Relaxed structures from a DFT study of the N vacancy at the threading mixed (a+c) dislocation in AlN (P63mc)

They can include metastable forms and reference structures, such as a clean host or a free molecule. Learned potentials proposed many of the starting structures, and made any amorphous part.

The defect in the dipole's cell (Al336N335, charge -3), relaxed in r2SCAN:
671
Lattice="18.421 -18.8895 1.8583 18.7425 18.8895 -2.6399 0 0 9.9566" pbc="T T T"
N 21.31 8.985 -1.516
N 22.898 11.651 -1.522
N 16.701 11.783 -1.45
Al 27.482 7.226 -1.381
N 19.832 11.709 -1.399
Al 25.935 9.843 -1.248
Al 13.476 9.999 -1.215
N 18.538 14.443 -1.189
N 21.594 14.377 -1.244
Al 24.439 7.191 -1.07
N 15.415 14.596 -1.102
Al 26.083 4.545 -1.041
Al 15.1 7.238 -1.027
Al 22.873 9.866 -0.984
Al 16.636 9.964 -0.953
Al 24.462 12.514 -0.995
Al 23.043 4.51 -0.852
Al 18.25 7.236 -0.894
Al 21.366 7.203 -0.91
Al 19.777 9.909 -0.881
Al 15.136 12.758 -0.909
N 20.435 17.112 -0.926
N 17.377 17.21 -0.877
Al 16.828 4.536 -0.816
Al 19.956 4.527 -0.783
Al 18.293 12.634 -0.758
Al 21.406 12.573 -0.795
Al 31.397 1.118 -0.677
Al 24.853 1.827 -0.708
Al 34.491 1.028 -0.609
Al 18.673 1.831 -0.598
Al 21.764 1.819 -0.629
Al 29.586 -0.65 -0.536
Al 20.11 15.298 -0.526
Al 17.043 15.386 -0.497
N 31.919 4.709 -0.227
Al 18.95 18.034 -0.207
Al 28.501 -3.555 -0.139
Al 9.442 0.457 -0.071
Al 33.412 3.691 -0.064
N 7.089 4.401 -0.025
Al 6.558 0.777 0.066
Al 3.501 0.87 0.088
Al 13.171 -3.679 0.244
Al 30.271 -6.114 0.312
N 8.816 7.067 0.261
Al 5.426 3.533 0.392
N 29.004 4.619 0.379
N 10.362 9.85 0.363
N 10.372 4.261 0.46
N 27.448 7.231 0.501
Al 8.618 3.433 0.592
N 11.958 7.109 0.609
N 25.901 9.868 0.637
Al 11.761 -6.38 0.727
N 8.725 -4.677 0.655
Al 30.593 3.806 0.745
Al 7.181 6.195 0.677
N 13.51 9.953 0.702
N 7.173 -7.287 0.815
N 26.068 4.535 0.841
N 24.422 7.196 0.818
N 13.673 4.417 0.942
Al 29.032 6.368 0.933
N 15.12 7.207 0.888
N 22.856 9.88 0.909
N 24.421 12.552 0.893
Al 10.249 -9.032 1
Al 10.275 -3.884 1.022
N 23.049 4.5 1.042
Al 10.359 6.126 1.007
N 18.266 7.219 1.011
N 21.368 7.2 0.988
N 16.661 9.94 0.958
N 19.781 9.909 1.02
N 15.166 12.713 1.004
N 27.936 1.916 1.06
N 16.849 4.507 1.093
N 19.972 4.512 1.118
Al 11.926 8.986 1.125
Al 27.474 8.984 1.067
N 21.386 12.596 1.104
Al 8.742 -6.426 1.225
N 5.84 -4.584 1.193
N 32.769 -1.49 1.18
N 31.387 1.4 1.212
N 24.862 1.809 1.192
N 18.298 12.637 1.151
N 29.576 -0.612 1.332
N 34.524 1.113 1.292
N 12.497 1.617 1.32
N 15.598 1.772 1.3
N 18.69 1.81 1.304
N 21.778 1.803 1.272
Al 25.993 6.318 1.323
Al 13.488 11.833 1.258
N 26.644 -0.864 1.427
Al 27.654 3.706 1.392
Al 13.551 6.275 1.387
Al 24.411 8.968 1.389
Al 15.058 9.055 1.43
N 20.101 15.336 1.374
N 17.109 15.425 1.393
N 7.808 -1.976 1.513
N 20.497 -0.902 1.501
N 23.574 -0.905 1.463
Al 12.154 3.451 1.523
Al 22.931 6.297 1.546
N 4.754 -1.838 1.633
N 11.316 -1.331 1.635
N 14.34 -0.987 1.631
N 17.42 -0.909 1.553
Al 24.628 3.615 1.629
Al 16.704 6.335 1.581
Al 19.833 6.321 1.629
Al 18.208 9.032 1.583
Al 21.328 8.99 1.565
Al 22.913 11.644 1.565
Al 16.673 11.748 1.618
N 22.322 -14.393 1.716
N 19.213 -14.329 1.746
N 19.208 -3.606 1.731
N 22.282 -3.618 1.681
N 25.369 -3.609 1.695
Al 32.347 -3.293 1.704
Al 34.361 -0.707 1.734
Al 15.315 3.598 1.7
Al 21.55 3.611 1.736
Al 19.825 11.694 1.678
N 18.935 18.085 1.69
N 20.904 -6.318 1.845
N 24.01 -6.338 1.845
Al 7.394 -3.756 1.751
N 28.472 -3.54 1.768
Al 31.341 -0.535 1.827
N 9.416 0.487 1.792
Al 26.474 0.964 1.825
Al 18.445 3.626 1.759
N 33.398 3.792 1.809
Al 21.585 14.355 1.844
Al 15.53 14.503 1.85
N 16.156 -14.264 1.915
N 24.062 -11.755 1.907
N 20.921 -11.689 1.87
N 22.521 -9.032 1.903
N 16.154 -3.625 1.859
Al 20.273 0.912 1.949
Al 23.367 0.909 1.899
Al 29.532 1.265 1.863
Al 18.54 14.413 1.905
Al 18.842 -17.96 1.989
N 17.829 -11.64 1.988
N 25.656 -9.064 1.992
N 19.412 -8.991 1.952
N 17.822 -6.3 1.954
N 27.137 -6.317 1.953
Al 4.415 -3.646 2.012
N 6.57 0.816 1.956
Al 14.121 0.846 2.001
N 3.527 0.902 1.987
Al 17.188 0.909 1.975
N 16.335 -8.969 2.142
N 13.145 -3.754 2.109
Al 22.078 -1.802 2.138
Al 25.17 -1.784 2.115
Al 28.274 -1.708 2.09
Al 33.029 2.012 2.062
Al 20.728 -15.296 2.233
N 14.767 -6.336 2.194
N 30.292 -6.262 2.241
Al 18.999 -1.795 2.186
Al 11.175 0.528 2.175
Al 20.409 17.084 2.156
Al 17.361 17.168 2.222
Al 17.664 -15.244 2.326
N 14.774 -11.589 2.275
Al 20.775 -4.508 2.343
Al 23.866 -4.513 2.328
Al 15.934 -1.815 2.275
Al 9.487 -1.479 2.341
Al 6.358 -1.019 2.298
N 5.451 3.568 2.299
Al 22.46 -12.625 2.419
Al 17.718 -4.5 2.443
Al 26.99 -4.469 2.386
Al 12.893 -1.965 2.4
Al 3.268 -0.92 2.371
Al 19.364 -12.58 2.463
Al 20.963 -9.908 2.499
Al 24.078 -9.947 2.517
N 13.261 -8.971 2.471
Al 19.382 -7.201 2.511
Al 22.471 -7.223 2.452
Al 25.597 -7.226 2.51
Al 30.194 -4.343 2.543
N 8.635 3.437 2.484
N 30.449 3.696 2.53
Al 17.887 -9.88 2.627
N 11.711 -6.345 2.605
N 7.205 6.21 2.586
Al 16.308 -12.538 2.668
N 11.725 -11.602 2.701
Al 27.218 -9.975 2.686
Al 16.332 -7.199 2.698
Al 28.738 -7.174 2.708
Al 14.708 -4.549 2.658
Al 8.194 1.597 2.652
Al 5.115 1.741 2.671
Al 2.037 1.808 2.692
N 10.151 -3.664 2.791
N 28.968 6.329 2.814
Al 14.836 -9.851 2.903
N 10.202 -9.004 2.881
Al 31.965 4.611 2.858
N 10.411 6.117 2.93
Al 13.29 -7.214 3.028
Al 7.091 4.37 3.039
N 11.96 8.953 3.044
N 27.425 8.959 2.95
Al 13.303 -12.478 3.085
N 8.691 -6.37 3.104
Al 11.705 -4.561 3.12
N 25.935 6.289 3.21
N 13.534 11.791 3.172
Al 11.784 -9.869 3.293
N 27.547 3.635 3.262
N 13.581 6.248 3.298
Al 8.79 7.075 3.324
N 15.087 9.032 3.343
N 24.373 8.953 3.278
N 12.139 3.453 3.416
N 22.89 6.275 3.442
Al 10.346 9.888 3.431
Al 10.261 -7.262 3.473
N 24.558 3.579 3.523
Al 10.411 4.3 3.544
Al 29.14 4.557 3.506
N 16.705 6.312 3.488
N 19.812 6.3 3.53
N 18.216 9.021 3.488
N 21.312 8.984 3.462
N 16.711 11.745 3.531
N 22.898 11.651 3.456
N 7.301 -3.669 3.617
N 32.655 -3.141 3.578
N 34.403 -0.608 3.605
N 15.296 3.57 3.607
N 21.5 3.581 3.637
Al 27.501 7.201 3.595
N 19.833 11.708 3.579
N 31.385 -0.465 3.679
N 26.403 0.921 3.73
N 29.469 1.209 3.729
N 18.412 3.597 3.664
Al 11.941 7.14 3.67
Al 25.941 9.835 3.73
N 21.582 14.378 3.738
N 15.404 14.453 3.728
Al 8.846 -4.636 3.772
N 20.225 0.878 3.85
N 23.308 0.873 3.801
Al 13.478 9.983 3.766
N 18.503 14.442 3.806
N 18.873 -17.921 3.893
Al 7.222 -7.275 3.912
N 4.364 -3.599 3.903
N 14.095 0.807 3.896
N 17.151 0.873 3.874
N 33.039 2.079 3.933
Al 26.095 4.543 3.94
Al 24.445 7.189 3.909
N 22.035 -1.834 4.039
N 25.134 -1.818 4.017
N 28.26 -1.732 3.99
N 11.157 0.554 4.05
Al 13.649 4.47 4.004
Al 15.101 7.231 3.954
Al 16.642 9.943 4.039
Al 22.875 9.865 3.995
Al 24.463 12.511 3.984
N 20.75 -15.263 4.135
N 18.954 -1.829 4.084
Al 23.046 4.51 4.127
Al 18.253 7.23 4.087
Al 21.368 7.203 4.069
Al 19.779 9.907 4.099
Al 15.136 12.683 4.096
N 20.419 17.111 4.057
N 17.331 17.191 4.119
N 17.678 -15.197 4.218
N 20.738 -4.532 4.241
N 23.84 -4.539 4.231
N 15.892 -1.856 4.171
N 9.433 -1.375 4.241
Al 32.835 -1.422 4.162
N 6.309 -0.963 4.2
Al 27.891 1.965 4.193
Al 16.829 4.533 4.163
Al 19.958 4.526 4.196
Al 18.289 12.624 4.224
Al 21.404 12.573 4.186
N 22.47 -12.602 4.32
Al 5.855 -4.608 4.291
N 17.671 -4.53 4.335
N 26.98 -4.501 4.291
N 12.875 -2.022 4.278
N 3.232 -0.87 4.27
Al 31.342 1.328 4.27
Al 21.763 1.818 4.35
Al 24.844 1.827 4.272
N 19.364 -12.554 4.358
N 20.952 -9.9 4.397
N 24.079 -9.946 4.423
N 19.35 -7.21 4.406
N 22.45 -7.234 4.354
N 25.588 -7.246 4.422
Al 29.654 -0.589 4.42
Al 34.519 1.07 4.413
Al 12.499 1.69 4.389
Al 15.584 1.807 4.374
Al 18.673 1.83 4.38
N 17.863 -9.868 4.517
N 14.643 -4.585 4.542
N 30.193 -4.41 4.51
Al 23.575 -0.89 4.54
Al 26.664 -0.842 4.498
N 8.148 1.661 4.543
Al 20.085 15.297 4.458
Al 16.937 15.359 4.49
Al 17.379 -17.004 4.62
N 16.296 -12.503 4.553
N 27.234 -9.991 4.602
N 16.285 -7.211 4.586
N 28.744 -7.209 4.625
Al 7.753 -2.049 4.614
Al 17.41 -0.884 4.631
Al 20.489 -0.885 4.578
N 5.083 1.789 4.57
N 2.008 1.855 4.59
Al 4.721 -1.869 4.712
Al 11.287 -1.21 4.732
Al 14.329 -0.943 4.707
N 31.859 4.69 4.72
Al 19.245 -14.363 4.832
Al 22.339 -14.42 4.792
N 14.794 -9.854 4.788
Al 19.204 -3.59 4.811
Al 22.282 -3.603 4.758
Al 25.391 -3.592 4.766
Al 28.556 -3.535 4.836
Al 18.914 18.025 4.767
Al 20.935 -11.701 4.949
N 13.23 -7.239 4.911
Al 20.904 -6.306 4.923
Al 24.008 -6.321 4.92
Al 16.157 -3.601 4.945
Al 9.444 0.457 4.908
Al 33.392 3.728 4.923
Al 16.206 -14.306 5.01
N 13.255 -12.486 4.957
Al 24.058 -11.759 4.978
Al 19.424 -8.99 5.034
Al 22.521 -9.025 4.978
Al 17.83 -6.291 5.039
Al 27.137 -6.281 5.029
N 11.617 -4.64 4.988
Al 6.561 0.778 5.045
N 7.091 4.404 4.954
Al 17.86 -11.658 5.074
Al 25.646 -9.048 5.061
Al 3.506 0.871 5.069
N 11.735 -9.888 5.175
Al 16.359 -8.975 5.232
Al 13.17 -3.681 5.223
N 8.819 7.073 5.239
Al 14.787 -6.321 5.289
Al 30.284 -6.173 5.283
N 10.369 9.87 5.34
Al 14.82 -11.627 5.375
N 10.202 -7.292 5.353
Al 32.063 -3.53 5.393
Al 5.427 3.534 5.371
N 10.373 4.263 5.439
N 29.046 4.552 5.366
N 27.456 7.213 5.471
Al 13.301 -8.994 5.566
N 8.723 -4.681 5.633
Al 8.62 3.434 5.572
N 11.958 7.113 5.588
N 25.905 9.862 5.614
Al 11.761 -6.383 5.706
Al 7.183 6.198 5.656
N 13.506 9.967 5.686
Al 11.787 -11.646 5.809
N 7.175 -7.292 5.793
N 26.089 4.517 5.824
N 24.429 7.19 5.798
Al 30.62 3.677 5.854
N 13.673 4.419 5.921
Al 29.037 6.322 5.897
N 15.12 7.213 5.867
N 22.857 9.879 5.888
N 16.652 9.963 5.947
N 24.42 12.55 5.871
Al 10.254 -9.04 5.981
Al 10.274 -3.889 6.001
N 32.731 -1.605 6.007
N 31.224 1.839 6.046
N 23.054 4.499 6.021
Al 10.36 6.129 5.986
N 18.265 7.226 5.991
N 21.369 7.2 5.966
Al 27.477 8.969 6.041
N 19.779 9.913 5.999
N 15.117 12.76 6.003
N 27.96 1.861 6.088
N 16.849 4.51 6.072
N 19.973 4.513 6.097
Al 11.926 8.994 6.106
N 18.288 12.64 6.126
N 21.381 12.596 6.083
Al 8.743 -6.431 6.204
N 5.836 -4.586 6.172
N 24.862 1.804 6.172
N 29.665 -0.707 6.309
N 34.457 1.089 6.307
N 12.496 1.618 6.298
N 15.598 1.773 6.278
N 18.69 1.811 6.283
N 21.778 1.803 6.25
Al 26.003 6.305 6.3
Al 13.476 11.861 6.259
N 23.573 -0.906 6.439
N 26.639 -0.868 6.394
Al 27.682 3.667 6.382
Al 13.551 6.279 6.366
Al 24.413 8.965 6.366
Al 15.055 9.067 6.411
N 20.068 15.335 6.354
N 17.008 15.416 6.389
N 17.369 -16.942 6.52
N 7.806 -1.977 6.492
N 17.42 -0.908 6.531
N 20.497 -0.901 6.478
Al 12.155 3.453 6.501
Al 22.933 6.296 6.524
Al 21.326 8.992 6.543
Al 22.91 11.644 6.543
N 4.748 -1.839 6.613
N 11.317 -1.33 6.614
N 14.341 -0.987 6.609
Al 24.634 3.611 6.605
Al 16.704 6.339 6.559
Al 19.833 6.324 6.607
Al 18.201 9.045 6.562
Al 16.641 11.807 6.599
N 22.323 -14.392 6.695
N 19.216 -14.324 6.727
Al 7.392 -3.757 6.73
N 19.208 -3.606 6.708
N 22.283 -3.619 6.658
N 25.371 -3.612 6.667
N 28.452 -3.537 6.717
Al 34.235 -0.77 6.714
Al 15.316 3.599 6.678
Al 18.446 3.627 6.737
Al 21.552 3.612 6.714
Al 19.815 11.701 6.657
N 18.914 18.083 6.662
N 20.922 -11.687 6.848
N 20.905 -6.318 6.823
N 24.013 -6.339 6.825
N 16.154 -3.625 6.837
N 9.415 0.486 6.77
Al 26.473 0.952 6.81
Al 29.636 1.131 6.818
N 33.377 3.824 6.804
Al 21.565 14.358 6.818
N 16.154 -14.252 6.896
N 24.063 -11.753 6.886
N 19.412 -8.99 6.93
N 22.522 -9.031 6.881
N 17.822 -6.301 6.933
N 27.143 -6.312 6.937
N 6.567 0.815 6.935
Al 20.273 0.912 6.927
Al 23.367 0.908 6.878
Al 18.478 14.418 6.865
Al 15.241 14.789 6.913
Al 18.853 -17.957 6.974
N 17.828 -11.637 6.966
N 25.658 -9.062 6.969
Al 4.407 -3.647 6.992
Al 28.237 -1.711 7.048
Al 31.198 -1.541 7.016
Al 14.121 0.846 6.979
N 3.519 0.9 6.967
Al 17.188 0.91 6.953
Al 32.927 2.039 7.004
N 16.332 -8.971 7.121
N 13.144 -3.754 7.088
Al 22.077 -1.802 7.115
Al 25.164 -1.788 7.09
Al 20.392 17.084 7.128
Al 20.729 -15.293 7.212
N 14.765 -6.337 7.172
N 30.329 -6.227 7.175
Al 18.999 -1.795 7.164
Al 11.174 0.528 7.154
Al 17.332 17.17 7.172
Al 17.664 -15.232 7.309
N 14.763 -11.596 7.257
Al 20.775 -4.508 7.321
Al 23.866 -4.514 7.305
Al 15.934 -1.815 7.253
Al 9.486 -1.48 7.318
Al 6.353 -1.02 7.277
N 5.449 3.566 7.277
Al 19.364 -12.576 7.442
Al 22.461 -12.623 7.397
N 13.256 -8.973 7.449
Al 22.472 -7.223 7.431
Al 17.718 -4.5 7.421
Al 26.984 -4.468 7.376
Al 12.893 -1.965 7.378
Al 3.257 -0.923 7.35
Al 20.964 -9.907 7.478
Al 24.08 -9.945 7.496
Al 19.382 -7.2 7.489
Al 25.601 -7.226 7.493
Al 30.146 -4.298 7.549
N 8.634 3.435 7.463
Al 16.307 -12.53 7.648
Al 17.886 -9.878 7.605
N 11.709 -6.346 7.584
Al 14.708 -4.549 7.636
Al 8.193 1.596 7.63
Al 5.11 1.739 7.649
N 30.43 3.842 7.637
N 7.204 6.207 7.564
N 11.718 -11.606 7.683
Al 27.224 -9.964 7.664
Al 16.331 -7.2 7.676
Al 28.763 -7.14 7.698
Al 2.022 1.804 7.669
N 10.149 -3.665 7.768
N 28.937 6.381 7.778
Al 14.83 -9.855 7.88
N 10.2 -9.006 7.86
Al 31.969 4.678 7.866
N 10.411 6.117 7.908
N 27.416 8.975 7.926
Al 13.288 -7.215 8.006
Al 7.089 4.368 8.017
N 11.962 8.955 8.023
Al 13.285 -12.505 8.055
N 8.689 -6.371 8.082
Al 11.704 -4.561 8.098
N 27.54 3.636 8.248
N 25.931 6.291 8.19
N 13.525 11.824 8.178
Al 11.78 -9.874 8.275
N 13.582 6.25 8.276
Al 8.789 7.072 8.301
N 15.084 9.043 8.321
N 24.371 8.955 8.256
N 12.14 3.454 8.394
N 22.887 6.275 8.42
Al 10.344 9.883 8.407
Al 10.259 -7.264 8.452
N 24.553 3.577 8.499
Al 10.412 4.3 8.522
Al 29.076 4.64 8.481
N 16.704 6.316 8.465
N 19.809 6.303 8.508
N 18.211 9.031 8.466
N 7.296 -3.67 8.595
N 34.304 -0.678 8.603
N 15.296 3.572 8.585
N 18.411 3.599 8.642
N 21.498 3.582 8.614
Al 11.942 7.142 8.648
N 31.335 -0.743 8.715
N 26.417 0.917 8.711
N 29.547 1.159 8.712
Al 8.843 -4.637 8.751
N 20.225 0.879 8.828
N 23.31 0.875 8.78
N 18.851 -17.927 8.873
Al 7.222 -7.279 8.889
N 4.353 -3.601 8.882
N 14.095 0.808 8.874
N 17.151 0.874 8.852
N 32.981 2.028 8.895
N 22.027 -1.833 9.017
N 25.113 -1.817 8.993
N 28.2 -1.752 8.954
N 11.156 0.556 9.028
Al 13.65 4.471 8.981
N 20.745 -15.267 9.113
N 15.891 -1.855 9.149
N 18.952 -1.828 9.062
Al 27.935 1.958 9.123
N 17.666 -15.204 9.199
N 20.731 -4.533 9.219
N 23.819 -4.541 9.208
N 9.431 -1.375 9.218
N 6.305 -0.964 9.178
N 3.222 -0.873 9.248
N 19.363 -12.556 9.336
N 22.469 -12.604 9.298
N 22.448 -7.236 9.332
Al 5.848 -4.608 9.269
N 17.669 -4.528 9.313
N 26.916 -4.503 9.278
N 12.874 -2.02 9.256
Al 32.809 -1.696 9.259
N 20.952 -9.902 9.376
N 24.078 -9.949 9.402
N 25.583 -7.252 9.401
N 19.35 -7.209 9.384
N 29.96 -4.51 9.364
Al 12.499 1.69 9.367
Al 15.584 1.808 9.352
N 16.298 -12.496 9.533
N 17.864 -9.866 9.496
N 14.643 -4.583 9.519
Al 23.563 -0.887 9.52
Al 26.638 -0.845 9.487
N 8.146 1.659 9.521
N 5.08 1.787 9.547
Al 17.343 -17.016 9.596
N 27.232 -9.997 9.578
N 16.287 -7.207 9.564
N 28.743 -7.228 9.607
Al 7.751 -2.049 9.591
Al 17.408 -0.883 9.609
Al 20.484 -0.884 9.557
N 2 1.853 9.567
Al 22.272 -3.603 9.737
Al 25.358 -3.59 9.749
Al 4.715 -1.87 9.689
Al 11.286 -1.21 9.709
Al 14.329 -0.942 9.686
Al 19.238 -14.368 9.809
Al 22.336 -14.423 9.769
N 14.798 -9.839 9.764
Al 19.201 -3.589 9.789
N 13.259 -12.447 9.932
Al 20.934 -11.703 9.927
N 13.231 -7.234 9.889
Al 20.904 -6.306 9.901
Al 24.007 -6.321 9.896
Al 16.156 -3.6 9.923
Al 16.202 -14.3 9.988
Al 24.057 -11.761 9.956
Al 25.646 -9.051 10.038
Al 19.426 -8.989 10.012
Al 22.521 -9.027 9.956
Al 17.832 -6.289 10.017
Al 27.139 -6.284 9.996
N 11.618 -4.637 9.966
Al 17.863 -11.655 10.054
N 11.733 -9.872 10.155
Al 16.363 -8.969 10.21
Al 14.827 -11.608 10.348
N 10.201 -7.285 10.331
Al 14.788 -6.319 10.266
Al 13.303 -8.988 10.544
Al 11.776 -11.63 10.776
N 17.347 -16.959 11.489
